Relaxed structures from a DFT study of an adlayer of Cp on Al-terminated Al3Ta(110)

They can include metastable forms and reference structures, such as a clean host or a free molecule. Learned potentials proposed many of the starting structures, and made any amorphous part.

A slab (Al88C25H25Ta24), relaxed in rev-vdW-DF2 with the first 64 atoms held:
162
Lattice="13.8361 0 0 -3.2695 13.4442 0 0 0 27.5" pbc="T T F"
Al 2.39 0.84 6
Al 9.308 0.84 6
Al 0.252 2.521 6
Al 7.17 2.521 6
Al 5.032 4.201 6
Al 11.95 4.201 6
Al 2.893 5.882 6
Al 9.811 5.882 6
Al 0.755 7.562 6
Al 7.673 7.562 6
Al -1.383 9.243 6
Al 5.535 9.243 6
Al 3.397 10.923 6
Al 10.315 10.923 6
Al 1.259 12.604 6
Al 8.177 12.604 6
Al 0 0 7.36
Ta 6.918 0 7.36
Al 4.78 1.681 7.36
Ta 11.698 1.681 7.36
Ta 2.642 3.361 7.36
Al 9.56 3.361 7.36
Al 0.503 5.042 7.36
Ta 7.421 5.042 7.36
Ta -1.635 6.722 7.36
Al 5.283 6.722 7.36
Ta 3.145 8.403 7.36
Al 10.063 8.403 7.36
Al 1.007 10.083 7.36
Ta 7.925 10.083 7.36
Ta -1.131 11.764 7.36
Al 5.787 11.764 7.36
Al 2.39 0.84 8.72
Al 9.308 0.84 8.72
Al 0.252 2.521 8.72
Al 7.17 2.521 8.72
Al 5.032 4.201 8.72
Al 11.95 4.201 8.72
Al 2.893 5.882 8.72
Al 9.811 5.882 8.72
Al 0.755 7.562 8.72
Al 7.673 7.562 8.72
Al -1.383 9.243 8.72
Al 5.535 9.243 8.72
Al 3.397 10.923 8.72
Al 10.315 10.923 8.72
Al 1.259 12.604 8.72
Al 8.177 12.604 8.72
Ta 0 0 10.079
Al 6.918 0 10.079
Ta 4.78 1.681 10.079
Al 11.698 1.681 10.079
Al 2.642 3.361 10.079
Ta 9.56 3.361 10.079
Ta 0.503 5.042 10.079
Al 7.421 5.042 10.079
Al -1.635 6.722 10.079
Ta 5.283 6.722 10.079
Al 3.145 8.403 10.079
Ta 10.063 8.403 10.079
Ta 1.007 10.083 10.079
Al 7.925 10.083 10.079
Al -1.131 11.764 10.079
Ta 5.787 11.764 10.079
Al 9.312 0.838 11.391
Al 0.256 2.521 11.409
Al 7.165 2.52 11.398
Al 5.024 4.199 11.44
Al 11.959 4.203 11.435
Al 2.892 5.882 11.45
Al 9.814 5.887 11.436
Al 0.753 7.564 11.434
Al 7.675 7.558 11.405
Al -1.382 9.248 11.439
Al 5.533 9.241 11.407
Al 3.393 10.923 11.4
Al 10.318 10.927 11.443
Al 8.183 12.602 11.434
Al 2.39 0.839 11.454
Al 1.252 12.606 11.451
Ta 11.698 1.675 12.746
Ta -1.629 6.729 12.745
Ta 2.647 3.376 12.781
Ta 7.415 5.033 12.751
Ta 3.138 8.399 12.76
Ta 7.93 10.09 12.764
Ta -1.129 11.773 12.757
Ta 3.654 13.435 12.774
Al 4.75 1.648 12.988
Al 9.593 3.401 12.98
Al 5.254 6.686 12.953
Al 0.983 10.069 12.973
Al 5.804 11.767 13.003
Al 10.543 13.412 13.001
Al 0.499 5.061 13.079
Al 10.077 8.404 13.062
Al 9.312 0.867 13.992
Al 0.261 2.516 14.014
Al 7.18 2.525 14.008
Al 7.661 7.554 14.015
Al 5.537 9.226 14.03
Al 3.416 10.903 14.01
Al 2.367 0.795 14.198
Al 5.035 4.189 14.186
Al 11.946 4.178 14.162
Al 2.9 5.882 14.208
Al 9.798 5.874 14.161
Al 0.729 7.568 14.163
Al -1.4 9.238 14.16
Al 10.286 10.928 14.183
Al 1.251 12.57 14.213
Al 8.145 12.604 14.174
H 4.534 1.75 15.823
H 5.617 6.426 15.92
H 1.472 9.173 16.103
C 4.027 0.854 16.174
C 4.84 5.724 16.221
H -0.858 10.417 16.213
C 11.421 4.474 16.329
C 10.292 5.412 16.345
C 0.523 8.668 16.288
C -0.773 9.331 16.274
H 10.082 13.392 16.258
C 3.451 6.049 16.396
C 9.475 12.491 16.35
H 12.456 4.788 16.496
H 10.414 6.488 16.491
H 3.103 7.08 16.462
C 9.974 11.152 16.454
C 8.064 12.441 16.509
H 2.473 12.915 16.506
C 1.392 13.052 16.472
C 2.665 0.759 16.577
H 1.978 1.603 16.654
C 10.899 3.208 16.696
C 5.037 4.394 16.665
C 9.148 4.667 16.714
H 11.014 10.92 16.674
H 7.421 13.309 16.657
H 11.481 2.289 16.76
H 6.003 3.902 16.774
H 8.14 5.072 16.799
C 8.852 10.307 16.751
C 7.702 11.08 16.772
C 9.513 3.318 16.891
H 8.89 9.226 16.878
H 6.686 10.721 16.924
C 2.84 4.911 17.03
C 0.355 7.449 16.985
C -1.673 8.483 16.986
H 8.835 2.501 17.138
C 3.795 3.92 17.187
H 1.141 6.739 17.215
H 11.114 8.698 17.18
C 0.427 12.242 17.151
C -0.781 12.927 17.195
H 1.79 4.814 17.304
C -0.99 7.336 17.392
H 3.63 2.942 17.624
H 0.622 11.256 17.565
H -1.706 12.57 17.641
H -1.416 6.503 17.944

A slab (Al88C25H25Ta24), relaxed in rev-vdW-DF2 with the first 64 atoms held:
162
Lattice="13.8361 0 0 -3.2695 13.4442 0 0 0 27.5" pbc="T T F"
Al 2.39 0.84 6
Al 9.308 0.84 6
Al 0.252 2.521 6
Al 7.17 2.521 6
Al 5.032 4.201 6
Al 11.95 4.201 6
Al 2.893 5.882 6
Al 9.811 5.882 6
Al 0.755 7.562 6
Al 7.673 7.562 6
Al -1.383 9.243 6
Al 5.535 9.243 6
Al 3.397 10.923 6
Al 10.315 10.923 6
Al 1.259 12.604 6
Al 8.177 12.604 6
Al 0 0 7.36
Ta 6.918 0 7.36
Al 4.78 1.681 7.36
Ta 11.698 1.681 7.36
Ta 2.642 3.361 7.36
Al 9.56 3.361 7.36
Al 0.503 5.042 7.36
Ta 7.421 5.042 7.36
Ta -1.635 6.722 7.36
Al 5.283 6.722 7.36
Ta 3.145 8.403 7.36
Al 10.063 8.403 7.36
Al 1.007 10.083 7.36
Ta 7.925 10.083 7.36
Ta -1.131 11.764 7.36
Al 5.787 11.764 7.36
Al 2.39 0.84 8.72
Al 9.308 0.84 8.72
Al 0.252 2.521 8.72
Al 7.17 2.521 8.72
Al 5.032 4.201 8.72
Al 11.95 4.201 8.72
Al 2.893 5.882 8.72
Al 9.811 5.882 8.72
Al 0.755 7.562 8.72
Al 7.673 7.562 8.72
Al -1.383 9.243 8.72
Al 5.535 9.243 8.72
Al 3.397 10.923 8.72
Al 10.315 10.923 8.72
Al 1.259 12.604 8.72
Al 8.177 12.604 8.72
Ta 0 0 10.079
Al 6.918 0 10.079
Ta 4.78 1.681 10.079
Al 11.698 1.681 10.079
Al 2.642 3.361 10.079
Ta 9.56 3.361 10.079
Ta 0.503 5.042 10.079
Al 7.421 5.042 10.079
Al -1.635 6.722 10.079
Ta 5.283 6.722 10.079
Al 3.145 8.403 10.079
Ta 10.063 8.403 10.079
Ta 1.007 10.083 10.079
Al 7.925 10.083 10.079
Al -1.131 11.764 10.079
Ta 5.787 11.764 10.079
Al 9.314 0.841 11.402
Al 0.258 2.526 11.447
Al 7.168 2.518 11.401
Al 5.025 4.197 11.447
Al 11.965 4.204 11.431
Al 9.818 5.885 11.41
Al 0.753 7.566 11.43
Al 7.674 7.557 11.401
Al 5.53 9.238 11.405
Al -1.379 9.253 11.435
Al 3.391 10.922 11.401
Al 10.317 10.932 11.442
Al 1.251 12.607 11.449
Al 8.184 12.606 11.432
Al 2.389 0.842 11.457
Al 2.892 5.876 11.456
Ta 11.7 1.688 12.749
Ta 7.92 10.082 12.744
Ta 2.649 3.368 12.777
Ta 7.424 5.025 12.769
Ta -1.632 6.738 12.751
Ta 3.131 8.386 12.77
Ta -1.132 11.775 12.762
Ta 3.651 13.428 12.77
Al 4.759 1.647 12.982
Al 9.58 3.376 13.001
Al 0.495 5.036 13.005
Al 5.259 6.679 12.955
Al 10.077 8.433 13.012
Al 0.979 10.069 12.98
Al 5.802 11.767 12.998
Al 10.545 13.426 13.038
Al 9.327 0.863 14.01
Al 7.187 2.505 14.016
Al 9.826 5.908 14.025
Al 7.675 7.563 14.015
Al 5.538 9.223 14.022
Al 3.418 10.895 14.012
Al 11.922 4.182 14.138
Al 2.388 0.814 14.2
Al 0.236 2.512 14.183
Al 5.025 4.179 14.201
Al 2.903 5.874 14.23
Al 0.72 7.56 14.168
Al -1.405 9.246 14.157
Al 10.264 10.911 14.183
Al 1.256 12.571 14.21
Al 8.136 12.588 14.159
H 4.727 1.676 15.847
H 5.628 6.507 15.815
H -0.904 5.296 16.059
C 4.153 0.817 16.187
C 12.771 4.229 16.204
C 4.885 5.803 16.183
H 1.403 9.14 16.166
H -0.924 10.402 16.241
C 0.016 3.27 16.348
H 1.069 3.556 16.344
C 0.445 8.639 16.31
C -0.845 9.315 16.278
C 9.279 12.352 16.328
H 9.819 13.29 16.258
C 9.877 11.044 16.412
C 2.768 0.816 16.525
C 3.519 6.114 16.477
H 3.14 7.136 16.522
C 7.882 12.204 16.518
C 1.417 12.981 16.513
H 2.168 1.718 16.621
C 5.135 4.471 16.61
H 2.482 12.758 16.565
H 7.173 13.022 16.638
C 11.602 3.631 16.747
H 6.123 4.014 16.672
C 8.814 10.127 16.71
H 10.923 10.898 16.679
H 10.616 4.096 16.796
H 8.921 9.05 16.836
C 7.615 10.823 16.753
C -1.775 8.449 16.926
H 6.628 10.394 16.92
C 13.306 2.142 17.013
C 0.244 7.396 16.953
H 11.006 8.656 17.085
C 0.372 12.236 17.147
C -0.789 12.999 17.14
C 11.931 2.342 17.207
C 2.983 4.987 17.187
H 1.016 6.663 17.165
H 0.039 1.275 17.342
C 3.949 3.994 17.251
C -1.118 7.283 17.312
H -1.755 12.696 17.54
H 1.985 4.918 17.614
H 0.487 11.241 17.569
H 11.239 1.631 17.653
H 3.834 3.019 17.716
H 12.26 6.432 17.811

A slab (Al88C30H30Ta24), relaxed in rev-vdW-DF2 with the first 64 atoms held:
172
Lattice="13.8361 0 0 -3.2695 13.4442 0 0 0 27.5" pbc="T T F"
Al 2.39 0.84 6
Al 9.308 0.84 6
Al 0.252 2.521 6
Al 7.17 2.521 6
Al 5.032 4.201 6
Al 11.95 4.201 6
Al 2.893 5.882 6
Al 9.811 5.882 6
Al 0.755 7.562 6
Al 7.673 7.562 6
Al -1.383 9.243 6
Al 5.535 9.243 6
Al 3.397 10.923 6
Al 10.315 10.923 6
Al 1.259 12.604 6
Al 8.177 12.604 6
Al 0 0 7.36
Ta 6.918 0 7.36
Al 4.78 1.681 7.36
Ta 11.698 1.681 7.36
Ta 2.642 3.361 7.36
Al 9.56 3.361 7.36
Al 0.503 5.042 7.36
Ta 7.421 5.042 7.36
Ta -1.635 6.722 7.36
Al 5.283 6.722 7.36
Ta 3.145 8.403 7.36
Al 10.063 8.403 7.36
Al 1.007 10.083 7.36
Ta 7.925 10.083 7.36
Ta -1.131 11.764 7.36
Al 5.787 11.764 7.36
Al 2.39 0.84 8.72
Al 9.308 0.84 8.72
Al 0.252 2.521 8.72
Al 7.17 2.521 8.72
Al 5.032 4.201 8.72
Al 11.95 4.201 8.72
Al 2.893 5.882 8.72
Al 9.811 5.882 8.72
Al 0.755 7.562 8.72
Al 7.673 7.562 8.72
Al -1.383 9.243 8.72
Al 5.535 9.243 8.72
Al 3.397 10.923 8.72
Al 10.315 10.923 8.72
Al 1.259 12.604 8.72
Al 8.177 12.604 8.72
Ta 0 0 10.079
Al 6.918 0 10.079
Ta 4.78 1.681 10.079
Al 11.698 1.681 10.079
Al 2.642 3.361 10.079
Ta 9.56 3.361 10.079
Ta 0.503 5.042 10.079
Al 7.421 5.042 10.079
Al -1.635 6.722 10.079
Ta 5.283 6.722 10.079
Al 3.145 8.403 10.079
Ta 10.063 8.403 10.079
Ta 1.007 10.083 10.079
Al 7.925 10.083 10.079
Al -1.131 11.764 10.079
Ta 5.787 11.764 10.079
Al 2.395 0.844 11.434
Al 9.307 0.846 11.434
Al 0.254 2.524 11.449
Al 7.173 2.52 11.435
Al 5.027 4.203 11.445
Al 11.955 4.195 11.437
Al 2.896 5.879 11.443
Al 9.811 5.876 11.397
Al 0.755 7.562 11.402
Al 7.668 7.56 11.4
Al -1.376 9.244 11.432
Al 5.527 9.243 11.432
Al 10.315 10.928 11.434
Al 1.261 12.611 11.437
Al 8.177 12.602 11.407
Al 3.4 10.926 11.451
Ta 6.924 0.009 12.745
Ta 12.194 6.711 12.748
Ta 7.916 10.073 12.746
Ta -1.125 11.768 12.738
Ta 11.71 1.681 12.765
Ta 2.646 3.369 12.751
Ta 7.412 5.031 12.764
Ta 3.142 8.411 12.764
Al 4.772 1.673 12.989
Al 9.549 3.333 12.963
Al 0.481 5.006 12.97
Al 5.247 6.692 12.974
Al 10.09 8.44 12.986
Al 5.756 11.731 12.967
Al 1.002 10.103 13.071
Al -3.253 13.436 13.064
Al 9.8 5.896 14.004
Al 0.754 7.562 13.999
Al 7.676 7.557 14.007
Al 8.177 12.599 14.012
Al 2.379 0.826 14.147
Al 9.287 0.785 14.149
Al 0.222 2.513 14.193
Al 7.175 2.494 14.174
Al 5.008 4.186 14.202
Al 11.928 4.206 14.188
Al 2.858 5.846 14.181
Al -1.385 9.223 14.153
Al 5.533 9.222 14.165
Al 3.393 10.905 14.196
Al 10.297 10.911 14.163
Al 1.252 12.605 14.156
H 0.297 5.093 15.844
H 4.998 6.813 15.762
H 10.261 2.088 15.934
H 6.115 11.299 15.877
H 5.317 0.569 16.102
H 8.199 3.739 16.146
C 4.466 5.94 16.13
C 3.094 0.907 16.247
C 9.253 1.759 16.178
H 3.101 1.995 16.155
C -0.321 4.263 16.184
C 5.334 10.613 16.198
C 4.33 0.134 16.262
C 8.115 2.658 16.278
C -1.887 9.605 16.329
C 10.777 10.487 16.33
C 0.14 2.922 16.426
C 3.938 10.95 16.363
H 3.606 11.988 16.419
H 1.196 2.674 16.508
H 6.148 4.55 16.537
C 5.07 4.693 16.484
H -0.864 9.969 16.455
H 10.849 11.567 16.487
C 3.106 5.904 16.552
H 2.449 6.773 16.596
C 12.182 4.355 16.657
H 11.6 5.273 16.724
C 11.493 8.321 16.71
C 5.534 9.323 16.74
C 9.67 9.688 16.714
H -1.712 7.438 16.788
H 6.496 8.818 16.835
H 8.643 10.043 16.793
C 8.937 0.594 16.919
C 10.1 8.364 16.906
C 2.137 0.16 16.994
C 0.8 12.401 17.004
C 7.152 1.999 17.091
C 12.925 2.243 17.126
C 3.338 9.852 17.067
H 6.328 13.184 17.06
H 1.111 0.464 17.187
C 4.089 3.948 17.215
C 2.904 4.672 17.242
H 9.464 7.516 17.16
H 1.525 11.625 17.229
C 11.854 3.113 17.278
C 4.3 8.879 17.291
H 6.192 2.408 17.392
H 2.291 9.768 17.354
C -0.54 12.416 17.43
C 7.641 0.736 17.451
H 12.951 1.212 17.474
H 4.241 2.979 17.684
H 1.98 4.368 17.724
H 10.92 2.896 17.788
H 4.144 7.931 17.794
H -1.031 11.639 18.011
H 7.112 0 18.052

A slab (Al88C30H30Ta24), relaxed in rev-vdW-DF2 with the first 64 atoms held:
172
Lattice="13.8361 0 0 -3.2695 13.4442 0 0 0 27.5" pbc="T T F"
Al 2.39 0.84 6
Al 9.308 0.84 6
Al 0.252 2.521 6
Al 7.17 2.521 6
Al 5.032 4.201 6
Al 11.95 4.201 6
Al 2.893 5.882 6
Al 9.811 5.882 6
Al 0.755 7.562 6
Al 7.673 7.562 6
Al -1.383 9.243 6
Al 5.535 9.243 6
Al 3.397 10.923 6
Al 10.315 10.923 6
Al 1.259 12.604 6
Al 8.177 12.604 6
Al 0 0 7.36
Ta 6.918 0 7.36
Al 4.78 1.681 7.36
Ta 11.698 1.681 7.36
Ta 2.642 3.361 7.36
Al 9.56 3.361 7.36
Al 0.503 5.042 7.36
Ta 7.421 5.042 7.36
Ta -1.635 6.722 7.36
Al 5.283 6.722 7.36
Ta 3.145 8.403 7.36
Al 10.063 8.403 7.36
Al 1.007 10.083 7.36
Ta 7.925 10.083 7.36
Ta -1.131 11.764 7.36
Al 5.787 11.764 7.36
Al 2.39 0.84 8.72
Al 9.308 0.84 8.72
Al 0.252 2.521 8.72
Al 7.17 2.521 8.72
Al 5.032 4.201 8.72
Al 11.95 4.201 8.72
Al 2.893 5.882 8.72
Al 9.811 5.882 8.72
Al 0.755 7.562 8.72
Al 7.673 7.562 8.72
Al -1.383 9.243 8.72
Al 5.535 9.243 8.72
Al 3.397 10.923 8.72
Al 10.315 10.923 8.72
Al 1.259 12.604 8.72
Al 8.177 12.604 8.72
Ta 0 0 10.079
Al 6.918 0 10.079
Ta 4.78 1.681 10.079
Al 11.698 1.681 10.079
Al 2.642 3.361 10.079
Ta 9.56 3.361 10.079
Ta 0.503 5.042 10.079
Al 7.421 5.042 10.079
Al -1.635 6.722 10.079
Ta 5.283 6.722 10.079
Al 3.145 8.403 10.079
Ta 10.063 8.403 10.079
Ta 1.007 10.083 10.079
Al 7.925 10.083 10.079
Al -1.131 11.764 10.079
Ta 5.787 11.764 10.079
Al 2.4 0.84 11.432
Al 9.305 0.839 11.437
Al 0.254 2.519 11.416
Al 7.171 2.518 11.438
Al 5.028 4.205 11.436
Al 11.95 4.195 11.403
Al 2.896 5.886 11.441
Al 9.805 5.882 11.404
Al 0.757 7.567 11.425
Al 7.67 7.566 11.409
Al -1.378 9.246 11.43
Al 5.53 9.249 11.443
Al 3.403 10.924 11.45
Al 10.317 10.927 11.438
Al 1.261 12.613 11.443
Al 8.179 12.6 11.44
Ta 12.196 6.717 12.74
Ta 3.142 8.405 12.744
Ta -1.129 11.764 12.739
Ta 6.925 0.004 12.758
Ta 11.689 1.665 12.762
Ta 2.645 3.375 12.769
Ta 7.407 5.029 12.762
Ta 7.933 10.085 12.766
Al 9.538 3.332 12.946
Al 4.773 1.672 12.991
Al 0.513 5.064 13.019
Al 5.253 6.702 12.966
Al 10.084 8.42 13.021
Al 0.99 10.066 13.013
Al 5.771 11.739 13.001
Al 10.548 13.41 12.973
Al 0.248 2.529 14.033
Al 11.945 4.194 14.02
Al 9.807 5.875 14.022
Al 7.683 7.561 14.018
Al 2.355 0.817 14.142
Al 0.733 7.553 14.134
Al 9.289 0.829 14.176
Al 7.17 2.495 14.184
Al 5.025 4.208 14.191
Al 2.882 5.877 14.177
Al -1.387 9.224 14.151
Al 5.512 9.205 14.177
Al 3.376 10.879 14.187
Al 10.311 10.909 14.166
Al 1.228 12.584 14.165
Al 8.176 12.587 14.194
H 5.133 6.759 15.799
H 5.8 11.523 15.759
H -3.129 13.199 15.838
H 3.674 1.98 15.906
H 10.289 2.206 16.139
H 8.169 3.801 16.139
C 4.544 5.914 16.145
C 5.128 10.754 16.129
H 5.492 0.1 16.2
C 3.444 0.953 16.18
C 9.984 12.455 16.157
C 9.271 1.855 16.308
C 8.105 2.722 16.29
C 0.347 8.058 16.317
C -0.802 8.955 16.34
C 1.155 13.329 16.26
C 3.148 5.932 16.446
H 1.371 8.415 16.428
H 2.57 6.849 16.522
H -0.697 10.031 16.491
H -2.562 10.697 16.546
C 3.749 10.957 16.458
C 10.269 11.097 16.467
H 3.295 11.942 16.512
C 8.625 12.71 16.499
H 11.493 0.272 16.604
C 5.068 4.661 16.562
C -0.134 6.761 16.638
H 6.526 9.092 16.639
C 5.502 9.459 16.588
H 6.132 4.462 16.655
H 0.464 5.854 16.693
C -1.932 8.159 16.679
C -1.524 6.825 16.82
H 10.88 8.512 16.776
C 2.302 0.537 16.897
C 8.901 0.682 17.016
C 7.073 2.035 16.991
H 11.658 5.98 17.026
C 0.563 12.298 17.05
H 1.405 1.137 17.055
C 2.846 4.706 17.122
C 9.096 10.54 17.07
C 8.117 11.519 17.114
H 6.07 2.404 17.176
C 4.007 3.954 17.214
C 3.326 9.81 17.2
H 6.278 13.288 17.248
C 4.379 8.909 17.273
H 1.043 11.361 17.323
C 7.558 0.789 17.407
H 8.991 9.519 17.435
C -0.731 12.684 17.407
H 1.871 4.412 17.508
H 7.126 11.389 17.538
H 4.09 2.99 17.708
H 2.354 9.684 17.671
H 4.363 7.95 17.783
H 6.998 0.042 17.964
H -1.437 12.097 17.989

A slab (Al88C30H30Ta24), relaxed in rev-vdW-DF2 with the first 64 atoms held:
172
Lattice="13.8361 0 0 -3.2695 13.4442 0 0 0 27.5" pbc="T T F"
Al 2.39 0.84 6
Al 9.308 0.84 6
Al 0.252 2.521 6
Al 7.17 2.521 6
Al 5.032 4.201 6
Al 11.95 4.201 6
Al 2.893 5.882 6
Al 9.811 5.882 6
Al 0.755 7.562 6
Al 7.673 7.562 6
Al -1.383 9.243 6
Al 5.535 9.243 6
Al 3.397 10.923 6
Al 10.315 10.923 6
Al 1.259 12.604 6
Al 8.177 12.604 6
Al 0 0 7.36
Ta 6.918 0 7.36
Al 4.78 1.681 7.36
Ta 11.698 1.681 7.36
Ta 2.642 3.361 7.36
Al 9.56 3.361 7.36
Al 0.503 5.042 7.36
Ta 7.421 5.042 7.36
Ta -1.635 6.722 7.36
Al 5.283 6.722 7.36
Ta 3.145 8.403 7.36
Al 10.063 8.403 7.36
Al 1.007 10.083 7.36
Ta 7.925 10.083 7.36
Ta -1.131 11.764 7.36
Al 5.787 11.764 7.36
Al 2.39 0.84 8.72
Al 9.308 0.84 8.72
Al 0.252 2.521 8.72
Al 7.17 2.521 8.72
Al 5.032 4.201 8.72
Al 11.95 4.201 8.72
Al 2.893 5.882 8.72
Al 9.811 5.882 8.72
Al 0.755 7.562 8.72
Al 7.673 7.562 8.72
Al -1.383 9.243 8.72
Al 5.535 9.243 8.72
Al 3.397 10.923 8.72
Al 10.315 10.923 8.72
Al 1.259 12.604 8.72
Al 8.177 12.604 8.72
Ta 0 0 10.079
Al 6.918 0 10.079
Ta 4.78 1.681 10.079
Al 11.698 1.681 10.079
Al 2.642 3.361 10.079
Ta 9.56 3.361 10.079
Ta 0.503 5.042 10.079
Al 7.421 5.042 10.079
Al -1.635 6.722 10.079
Ta 5.283 6.722 10.079
Al 3.145 8.403 10.079
Ta 10.063 8.403 10.079
Ta 1.007 10.083 10.079
Al 7.925 10.083 10.079
Al -1.131 11.764 10.079
Ta 5.787 11.764 10.079
Al 9.307 0.835 11.412
Al 0.249 2.527 11.433
Al 7.166 2.516 11.405
Al 5.025 4.203 11.439
Al 11.957 4.204 11.44
Al 2.896 5.881 11.441
Al 9.816 5.884 11.399
Al 0.757 7.568 11.442
Al 7.676 7.562 11.408
Al -1.375 9.248 11.439
Al 5.531 9.246 11.43
Al 3.398 10.921 11.441
Al 10.321 10.931 11.433
Al 1.252 12.607 11.441
Al 8.185 12.6 11.432
Al 2.39 0.843 11.451
Ta 11.691 1.68 12.75
Ta 3.149 8.401 12.742
Ta 7.93 10.076 12.746
Ta 2.634 3.366 12.76
Ta 7.424 5.024 12.763
Ta -1.634 6.737 12.754
Ta -1.127 11.772 12.75
Ta 3.634 13.428 12.766
Al 4.746 1.652 12.975
Al 9.574 3.369 13
Al 0.481 5.033 13.025
Al 5.27 6.693 12.958
Al 10.086 8.43 13.017
Al 0.991 10.063 12.992
Al 5.771 11.735 12.966
Al 10.551 13.428 12.995
Al 9.317 0.844 14.033
Al 7.182 2.493 14.02
Al 9.809 5.913 14.004
Al 7.687 7.582 14.026
Al 0.201 2.522 14.142
Al 5.507 9.195 14.141
Al 10.303 10.908 14.148
Al 2.356 0.839 14.197
Al 5.026 4.168 14.182
Al 11.905 4.187 14.168
Al 2.905 5.851 14.165
Al 0.768 7.549 14.186
Al -1.38 9.223 14.171
Al 3.385 10.888 14.19
Al 1.218 12.59 14.185
Al 8.151 12.575 14.159
H 4.78 1.6 15.778
H 0.826 10.062 15.863
H 6.361 10.687 15.877
H 6.056 5.632 15.995
H 12.704 0.151 16.074
C 4.109 0.828 16.143
H 3.823 7.05 16.117
C 5.08 5.206 16.227
C 0.253 9.19 16.166
C 5.4 10.268 16.167
H -2.585 11.709 16.229
H 4.199 12.147 16.244
H 0.665 4.038 16.333
C 12.249 4.265 16.288
H 12.163 5.351 16.286
C 3.843 5.97 16.269
C 4.192 11.058 16.325
C 10.184 11.48 16.256
C 9.196 12.548 16.252
C -0.316 3.571 16.424
C 2.729 1.006 16.464
H 2.246 1.981 16.495
C 0.791 7.907 16.474
C -1.136 9.169 16.478
H 1.857 7.717 16.568
H -1.734 10.065 16.604
H 2.254 12.641 16.647
C 1.222 12.967 16.558
C 11.243 3.388 16.802
H 10.178 3.615 16.852
C 5.217 9.061 16.88
C 8.053 12.064 16.924
C 13.246 2.313 16.994
C 4.867 4.029 16.991
C -1.428 7.889 17.048
H 5.95 8.258 16.967
C 9.592 10.382 16.953
C 2.935 5.233 17.077
C -0.26 7.139 17.064
H 10.058 9.417 17.138
H 7.134 12.625 17.098
C 11.849 2.201 17.207
H 5.616 3.261 17.183
C 3.326 10.301 17.17
C 0.096 12.382 17.222
C -0.961 13.28 17.172
H 0.152 1.561 17.253
H 1.927 5.545 17.34
C 8.299 10.733 17.332
H 11.432 7.559 17.402
C 3.55 4.044 17.488
H -0.158 6.133 17.459
C 3.937 9.084 17.476
H 2.348 10.614 17.528
H 11.34 1.335 17.622
H -1.944 13.128 17.613
H 0.073 11.402 17.692
H 7.591 10.089 17.848
H 3.095 3.269 18.101
H 3.508 8.291 18.085
